Relaxed structures: P4/mbm Nb3Si2(100) on Im-3m Mo(110)

3 cells of Nb3Si2(100) on 10 of Mo(110), with [011] along [1-12]; the film is strained by +2.1% and −2.6% in the plane and +0.4% along its normal. The learned potential PET-MAD placed the film on the substrate, for up to three pairs of terminations. DFT then relaxed up to 6 Å on each side of the interface, with the rest of the substrate held and the rest of the film rigid, and the same atoms of each slab alone.

The interface (60 Mo, 36 Nb and 24 Si atoms), relaxed in r2SCAN+rVV10:
120
Lattice="0 7.713 0 -9.0899 2.571 0 0 0 38.4" pbc="T T F"
Mo -4.546 1.288 6.535
Mo -1.819 1.288 6.535
Mo -8.182 3.859 6.535
Mo -5.455 3.859 6.535
Mo -2.728 3.859 6.535
Mo -0.001 3.859 6.535
Mo -6.364 6.43 6.535
Mo -3.637 6.43 6.535
Mo -0.91 6.43 6.535
Mo -7.273 9.001 6.535
Mo 0 0 8.656
Mo -6.363 2.571 8.656
Mo -3.636 2.571 8.656
Mo -0.909 2.571 8.656
Mo -7.272 5.142 8.656
Mo -4.545 5.142 8.656
Mo -1.818 5.142 8.656
Mo -8.181 7.713 8.656
Mo -5.454 7.713 8.656
Mo -2.727 7.713 8.656
Mo -4.545 1.286 10.881
Mo -1.818 1.286 10.881
Mo -8.181 3.857 10.881
Mo -5.454 3.857 10.881
Mo -2.727 3.857 10.881
Mo 0 3.857 10.881
Mo -6.363 6.428 10.881
Mo -3.636 6.428 10.881
Mo -0.909 6.428 10.881
Mo -7.272 8.998 10.881
Mo -6.351 2.557 13.104
Mo -3.643 2.572 13.112
Mo -0.924 2.572 13.096
Mo -4.545 5.143 13.112
Mo -1.823 5.127 13.101
Mo -7.274 5.151 13.094
Mo -8.175 7.704 13.092
Mo -5.441 7.711 13.109
Mo -2.741 7.721 13.114
Mo -0.004 7.709 13.095
Mo -8.181 3.895 15.227
Mo -0.921 6.378 15.242
Mo -1.866 1.322 15.339
Mo -5.459 3.833 15.318
Mo -0.015 3.848 15.345
Mo -3.622 6.422 15.319
Mo -6.382 6.456 15.326
Mo -7.235 8.953 15.305
Mo -4.535 1.283 15.373
Mo -2.714 3.824 15.382
Mo -9.035 2.582 17.151
Mo -4.614 5.165 17.387
Mo -6.372 2.537 17.494
Mo -7.439 5.119 17.5
Mo -2.723 7.718 17.52
Mo -1.703 5.12 17.577
Mo -8.148 7.672 17.634
Mo -5.431 7.741 17.674
Mo -0.982 2.487 17.764
Mo -3.659 2.611 17.772
Nb -0.419 7.475 19.423
Nb -6.012 4.301 19.453
Nb -3.349 5.987 19.455
Si -5.268 1.778 19.824
Si -2.134 3.641 19.863
Si -8.149 7.977 20.124
Nb -8.786 5.348 20.414
Nb -2.775 1.07 20.46
Nb -5.806 7.006 20.602
Nb -7.276 2.336 21.574
Nb -4.235 4.023 21.558
Nb -1.242 5.741 21.566
Si -0.617 0.732 21.815
Si -6.714 4.957 21.869
Si -3.652 6.728 21.893
Nb -1.768 2.943 22.59
Nb -4.804 8.949 22.612
Nb -7.831 7.215 22.662
Si -5.925 3.446 23.536
Si -2.897 5.157 23.537
Si -8.966 9.46 23.521
Nb -2.294 7.828 23.845
Nb -8.357 4.387 23.853
Nb -5.319 6.093 23.858
Nb -3.809 3.12 24.884
Nb -0.779 4.834 24.884
Nb -6.839 9.119 24.884
Si -1.392 2.175 25.186
Si -7.452 6.46 25.186
Si -4.422 8.174 25.186
Nb -6.306 4.232 26.04
Nb -3.276 5.946 26.04
Nb -0.246 7.66 26.04
Si -5.16 2.004 26.897
Si -2.131 3.718 26.897
Si -8.191 8.003 26.897
Nb -2.741 1.048 27.177
Nb -8.801 5.333 27.177
Nb -5.771 7.047 27.177
Nb -7.301 2.364 28.209
Nb -4.271 4.078 28.209
Nb -1.241 5.792 28.209
Si -0.618 0.697 28.567
Si -6.678 4.982 28.567
Si -3.648 6.696 28.567
Nb -1.763 2.952 29.383
Nb -7.823 7.237 29.383
Nb -4.793 8.951 29.383
Si -5.955 3.494 30.35
Si -2.925 5.208 30.35
Si -8.985 9.493 30.35
Nb -8.367 4.433 30.498
Nb -5.338 6.147 30.498
Nb -2.308 7.861 30.498
Nb -3.716 2.945 31.392
Nb -0.686 4.659 31.392
Nb -6.746 8.944 31.392
Si -1.365 2.187 31.957
Si -7.425 6.472 31.957
Si -4.395 8.186 31.957

The strained slab of P4/mbm Nb3Si2(100) alone (36 Nb and 24 Si atoms), relaxed in r2SCAN+rVV10:
60
Lattice="0 7.713 0 -9.0899 2.571 0 0 0 25.6" pbc="T T F"
Nb -6.337 4.289 6.538
Nb -3.306 6.003 6.537
Nb -0.278 7.717 6.538
Si -5.197 1.971 7.021
Si -2.167 3.685 7.021
Si -8.227 7.97 7.021
Nb -2.811 1.085 7.702
Nb -8.871 5.37 7.702
Nb -5.841 7.084 7.702
Nb -7.356 2.397 8.472
Nb -4.326 4.111 8.473
Nb -1.296 5.825 8.472
Si -0.67 0.727 8.928
Si -6.73 5.012 8.928
Si -3.7 6.725 8.928
Nb -1.797 2.95 9.69
Nb -7.857 7.235 9.69
Nb -4.828 8.949 9.69
Si -5.953 3.439 10.557
Si -2.923 5.154 10.557
Si -8.983 9.438 10.557
Nb -8.366 4.358 10.915
Nb -5.336 6.072 10.915
Nb -2.306 7.786 10.915
Nb -3.83 3.101 11.929
Nb -0.8 4.815 11.929
Nb -6.86 9.1 11.929
Si -1.414 2.156 12.231
Si -7.474 6.441 12.231
Si -4.444 8.155 12.231
Nb -6.327 4.213 13.085
Nb -3.297 5.927 13.085
Nb -0.267 7.641 13.085
Si -5.182 1.985 13.942
Si -2.152 3.699 13.942
Si -8.212 7.984 13.942
Nb -2.763 1.03 14.222
Nb -8.823 5.315 14.222
Nb -5.793 7.029 14.222
Nb -7.322 2.345 15.254
Nb -4.292 4.059 15.254
Nb -1.262 5.773 15.254
Si -0.639 0.678 15.612
Si -6.699 4.963 15.612
Si -3.669 6.677 15.612
Nb -1.784 2.933 16.428
Nb -7.844 7.218 16.428
Nb -4.814 8.932 16.428
Si -5.976 3.475 17.395
Si -2.946 5.189 17.395
Si -9.006 9.474 17.395
Nb -8.389 4.415 17.543
Nb -5.359 6.129 17.543
Nb -2.329 7.843 17.543
Nb -3.738 2.926 18.437
Nb -0.708 4.64 18.437
Nb -6.768 8.925 18.437
Si -1.387 2.168 19.002
Si -7.447 6.453 19.002
Si -4.417 8.167 19.002

The interface (60 Mo, 36 Nb and 24 Si atoms), relaxed in r2SCAN+rVV10:
120
Lattice="0 7.713 0 -9.0899 2.571 0 0 0 38.4" pbc="T T F"
Mo -4.546 1.288 6.7
Mo -1.819 1.288 6.7
Mo -8.182 3.859 6.7
Mo -5.455 3.859 6.7
Mo -2.728 3.859 6.7
Mo -0.001 3.859 6.7
Mo -6.364 6.43 6.7
Mo -3.637 6.43 6.7
Mo -0.91 6.43 6.7
Mo -7.273 9.001 6.7
Mo 0 0 8.82
Mo -6.363 2.571 8.82
Mo -3.636 2.571 8.82
Mo -0.909 2.571 8.82
Mo -7.272 5.142 8.82
Mo -4.545 5.142 8.82
Mo -1.818 5.142 8.82
Mo -8.181 7.713 8.82
Mo -5.454 7.713 8.82
Mo -2.727 7.713 8.82
Mo -4.545 1.286 11.046
Mo -1.818 1.286 11.046
Mo -8.181 3.857 11.046
Mo -5.454 3.857 11.046
Mo -2.727 3.857 11.046
Mo 0 3.857 11.046
Mo -6.363 6.428 11.046
Mo -3.636 6.428 11.046
Mo -0.909 6.428 11.046
Mo -7.272 8.998 11.046
Mo -6.365 2.57 13.261
Mo -3.626 2.574 13.262
Mo -0.902 2.569 13.263
Mo -7.28 5.138 13.268
Mo -4.55 5.144 13.255
Mo -1.813 5.16 13.265
Mo -8.179 7.715 13.279
Mo -5.451 7.706 13.271
Mo -2.72 7.702 13.272
Mo -9.078 10.279 13.268
Mo -2.729 3.908 15.421
Mo -4.541 8.976 15.423
Mo -1.782 1.236 15.467
Mo -8.174 3.831 15.472
Mo -5.463 3.895 15.469
Mo -0.004 3.887 15.47
Mo -6.348 6.4 15.485
Mo -3.604 6.423 15.547
Mo -7.275 9.005 15.513
Mo -0.91 6.449 15.557
Mo -3.591 2.595 17.375
Mo -0.913 2.552 17.549
Mo -7.297 5.106 17.645
Mo -5.399 7.749 17.622
Mo -6.306 2.626 17.697
Mo -8.16 7.72 17.711
Mo -1.9 5.159 17.816
Mo -9.006 2.588 17.857
Mo -4.535 5.125 17.87
Mo -2.679 7.728 17.934
Si -6.575 6.232 19.639
Si -1.223 1.46 19.808
Nb -3.843 2.546 19.816
Nb -0.478 4.057 19.803
Si -4.399 7.541 19.912
Nb -6.866 8.76 19.9
Nb -6.327 3.77 20.532
Nb -3.169 5.303 20.587
Nb -0.312 6.892 20.622
Si -2.048 3.082 21.592
Si -8.07 7.344 21.695
Si -5.111 9.145 21.687
Nb -2.683 8.136 21.916
Nb -8.739 4.695 22.022
Nb -5.675 6.494 22.071
Nb -4.162 3.444 23
Nb -1.139 5.105 23.011
Nb -7.224 9.426 23.035
Si -6.564 4.322 23.205
Si -3.518 6.04 23.239
Si -0.541 7.737 23.229
Nb -1.664 2.284 24.104
Nb -4.683 8.303 24.138
Nb -7.727 6.562 24.159
Si -5.839 2.819 24.988
Si -2.809 4.533 24.988
Si -8.869 8.818 24.988
Nb -8.255 3.765 25.289
Nb -5.225 5.479 25.289
Nb -2.195 7.193 25.289
Nb -3.711 2.478 26.348
Nb -0.681 4.192 26.348
Nb -6.741 8.477 26.348
Si -1.295 1.533 26.65
Si -7.355 5.818 26.65
Si -4.325 7.532 26.65
Nb -6.208 3.581 27.487
Nb -3.178 5.295 27.487
Nb -0.148 7.009 27.487
Si -2.025 3.046 28.361
Si -8.085 7.331 28.361
Si -5.055 9.045 28.361
Nb -8.714 4.689 28.623
Nb -5.684 6.403 28.623
Nb -2.654 8.117 28.623
Nb -4.179 3.455 29.639
Nb -1.149 5.169 29.639
Nb -7.209 9.454 29.639
Si -6.598 4.357 29.978
Si -3.568 6.071 29.978
Si -0.538 7.785 29.978
Nb -1.696 2.304 30.874
Nb -7.756 6.589 30.874
Nb -4.726 8.303 30.874
Si -5.81 2.897 31.738
Si -2.78 4.611 31.738
Si -8.84 8.896 31.738
Nb -8.317 3.85 31.783
Nb -5.287 5.564 31.783
Nb -2.257 7.278 31.783

The strained slab of P4/mbm Nb3Si2(100) alone (36 Nb and 24 Si atoms), relaxed in r2SCAN+rVV10:
60
Lattice="0 7.713 0 -9.0899 2.571 0 0 0 25.6" pbc="T T F"
Si -1.258 1.605 6.835
Nb -3.781 2.604 6.822
Nb -0.751 4.318 6.822
Si -7.318 5.89 6.835
Si -4.288 7.604 6.835
Nb -6.811 8.603 6.822
Nb -6.231 3.602 7.703
Nb -3.201 5.316 7.703
Nb -0.171 7.03 7.703
Si -2.041 3.085 8.596
Si -8.101 7.37 8.596
Si -5.071 9.084 8.596
Nb -8.713 4.761 8.973
Nb -5.683 6.475 8.973
Nb -2.653 8.189 8.973
Nb -4.16 3.424 9.98
Nb -1.13 5.138 9.98
Nb -7.19 9.423 9.98
Si -6.561 4.347 10.233
Si -3.53 6.061 10.233
Si -0.501 7.775 10.233
Nb -1.649 2.312 11.112
Nb -7.709 6.597 11.112
Nb -4.679 8.311 11.112
Si -5.828 2.834 11.97
Si -2.798 4.548 11.97
Si -8.858 8.833 11.97
Nb -8.244 3.78 12.272
Nb -5.214 5.494 12.272
Nb -2.184 7.208 12.272
Nb -3.7 2.493 13.331
Nb -0.67 4.207 13.331
Nb -6.73 8.492 13.331
Si -1.283 1.548 13.633
Si -7.343 5.833 13.633
Si -4.313 7.547 13.633
Nb -6.196 3.596 14.47
Nb -3.166 5.31 14.47
Nb -0.136 7.024 14.47
Si -2.014 3.061 15.343
Si -8.074 7.346 15.343
Si -5.044 9.06 15.343
Nb -8.702 4.703 15.606
Nb -5.672 6.417 15.606
Nb -2.642 8.131 15.606
Nb -4.167 3.47 16.621
Nb -1.137 5.184 16.621
Nb -7.197 9.469 16.621
Si -6.587 4.372 16.96
Si -3.557 6.086 16.96
Si -0.527 7.8 16.96
Nb -1.685 2.318 17.857
Nb -7.745 6.603 17.857
Nb -4.715 8.317 17.857
Si -5.798 2.912 18.72
Si -2.768 4.626 18.72
Si -8.828 8.911 18.72
Nb -8.305 3.865 18.766
Nb -5.275 5.579 18.766
Nb -2.245 7.293 18.766

The interface (60 Mo, 36 Nb and 24 Si atoms), relaxed in r2SCAN+rVV10:
120
Lattice="0 7.713 0 -9.0899 2.571 0 0 0 38.4" pbc="T T F"
Mo -4.546 1.288 6.641
Mo -1.819 1.288 6.641
Mo -8.182 3.859 6.641
Mo -5.455 3.859 6.641
Mo -2.728 3.859 6.641
Mo -0.001 3.859 6.641
Mo -6.364 6.43 6.641
Mo -3.637 6.43 6.641
Mo -0.91 6.43 6.641
Mo -7.273 9.001 6.641
Mo 0 0 8.761
Mo -6.363 2.571 8.761
Mo -3.636 2.571 8.761
Mo -0.909 2.571 8.761
Mo -7.272 5.142 8.761
Mo -4.545 5.142 8.761
Mo -1.818 5.142 8.761
Mo -8.181 7.713 8.761
Mo -5.454 7.713 8.761
Mo -2.727 7.713 8.761
Mo -4.545 1.286 10.987
Mo -1.818 1.286 10.987
Mo -8.181 3.857 10.987
Mo -5.454 3.857 10.987
Mo -2.727 3.857 10.987
Mo 0 3.857 10.987
Mo -6.363 6.428 10.987
Mo -3.636 6.428 10.987
Mo -0.909 6.428 10.987
Mo -7.272 8.998 10.987
Mo -9.088 2.573 13.209
Mo -6.356 2.567 13.203
Mo -3.635 2.57 13.206
Mo -0.911 2.562 13.208
Mo -7.279 5.147 13.208
Mo -1.82 5.149 13.218
Mo -4.555 5.152 13.204
Mo -8.189 7.709 13.209
Mo -5.444 7.704 13.203
Mo -2.724 7.716 13.207
Mo -1.801 1.269 15.442
Mo -8.165 3.865 15.439
Mo -5.467 3.876 15.392
Mo -2.745 3.877 15.386
Mo -0.918 6.453 15.416
Mo -4.507 8.944 15.414
Mo -7.264 8.956 15.376
Mo -0.011 3.84 15.451
Mo -6.408 6.428 15.466
Mo -3.665 6.465 15.47
Mo -6.249 2.412 17.42
Mo -0.931 2.527 17.605
Mo -3.535 2.632 17.56
Mo -8.946 2.651 17.629
Mo -4.811 5.123 17.599
Mo -1.915 5.226 17.564
Mo -8.292 7.671 17.595
Mo -5.415 7.72 17.774
Mo -2.708 7.772 17.769
Mo -7.454 5.247 18.048
Si -0.759 6.456 19.465
Si -6.821 3.227 19.56
Si -3.539 4.6 19.554
Nb -4.48 2.136 19.946
Nb -1.145 3.874 19.961
Nb -7.383 8.32 19.958
Nb -8.914 3.479 20.895
Nb -5.742 5.134 20.91
Nb -2.814 6.832 20.936
Si -2.211 1.738 21.063
Si -8.11 6.055 21.111
Si -5.208 7.694 21.071
Nb -6.377 2.289 22.022
Nb -3.303 3.982 22.043
Nb -0.297 5.723 22.002
Si -7.481 4.537 22.846
Si -1.438 7.972 22.848
Si -4.448 6.246 22.875
Nb -3.847 1.169 23.199
Nb -0.809 2.897 23.194
Nb -6.859 7.173 23.208
Nb -8.396 2.473 24.233
Nb -5.361 4.179 24.233
Nb -2.324 5.897 24.243
Si -2.939 3.239 24.533
Si -8.998 7.532 24.523
Si -5.975 9.245 24.53
Nb -1.802 1.007 25.385
Nb -7.862 5.292 25.385
Nb -4.832 7.006 25.385
Si -6.717 3.065 26.242
Si -3.687 4.779 26.242
Si -0.657 6.493 26.242
Nb -4.301 2.12 26.542
Nb -1.271 3.834 26.542
Nb -7.331 8.119 26.542
Nb -8.858 3.435 27.548
Nb -5.828 5.149 27.548
Nb -2.798 6.863 27.548
Si -2.179 1.786 27.9
Si -8.239 6.071 27.9
Si -5.209 7.785 27.9
Nb -6.334 2.278 28.767
Nb -3.304 3.992 28.767
Nb -0.274 5.706 28.767
Si -7.472 4.504 29.511
Si -4.442 6.218 29.511
Si -1.413 7.932 29.511
Nb -3.823 1.16 29.983
Nb -0.793 2.874 29.983
Nb -6.853 7.159 29.983
Nb -8.371 2.447 30.784
Nb -5.341 4.162 30.784
Nb -2.311 5.876 30.784
Si -2.949 3.3 31.436
Si -9.009 7.585 31.436
Si -5.979 9.299 31.436
Nb -1.814 0.955 31.869
Nb -7.874 5.24 31.869
Nb -4.844 6.954 31.869

The strained slab of P4/mbm Nb3Si2(100) alone (36 Nb and 24 Si atoms), relaxed in r2SCAN+rVV10:
60
Lattice="0 7.713 0 -9.0899 2.571 0 0 0 25.6" pbc="T T F"
Si -6.766 3.037 6.581
Si -3.737 4.752 6.581
Si -0.707 6.465 6.581
Nb -4.426 2.298 7.161
Nb -1.397 4.012 7.161
Nb -7.457 8.297 7.161
Nb -8.858 3.389 8.044
Nb -5.828 5.103 8.044
Nb -2.799 6.817 8.044
Si -2.18 1.734 8.152
Si -8.24 6.019 8.152
Si -5.21 7.733 8.151
Nb -6.371 2.296 9.159
Nb -3.341 4.01 9.158
Nb -0.311 5.724 9.159
Si -7.522 4.551 9.963
Si -4.492 6.265 9.964
Si -1.462 7.979 9.963
Nb -3.868 1.161 10.336
Nb -0.838 2.876 10.337
Nb -6.898 7.161 10.336
Nb -8.428 2.479 11.368
Nb -5.398 4.193 11.368
Nb -2.368 5.907 11.369
Si -2.975 3.242 11.66
Si -9.035 7.527 11.66
Si -6.005 9.241 11.66
Nb -1.835 1.008 12.511
Nb -7.894 5.293 12.511
Nb -4.865 7.007 12.511
Si -6.75 3.065 13.367
Si -3.72 4.779 13.367
Si -0.69 6.493 13.367
Nb -4.333 2.12 13.667
Nb -1.304 3.834 13.667
Nb -7.363 8.119 13.667
Nb -8.89 3.435 14.673
Nb -5.861 5.149 14.673
Nb -2.831 6.863 14.673
Si -2.212 1.786 15.026
Si -8.272 6.071 15.026
Si -5.242 7.785 15.026
Nb -6.367 2.278 15.893
Nb -3.337 3.992 15.893
Nb -0.307 5.706 15.893
Si -7.505 4.504 16.637
Si -4.475 6.218 16.637
Si -1.445 7.932 16.637
Nb -3.856 1.161 17.108
Nb -0.826 2.875 17.108
Nb -6.886 7.16 17.108
Nb -8.403 2.448 17.909
Nb -5.373 4.162 17.909
Nb -2.343 5.876 17.909
Si -2.982 3.3 18.562
Si -9.042 7.586 18.562
Si -6.012 9.3 18.562
Nb -1.847 0.955 18.995
Nb -7.906 5.24 18.995
Nb -4.876 6.954 18.995
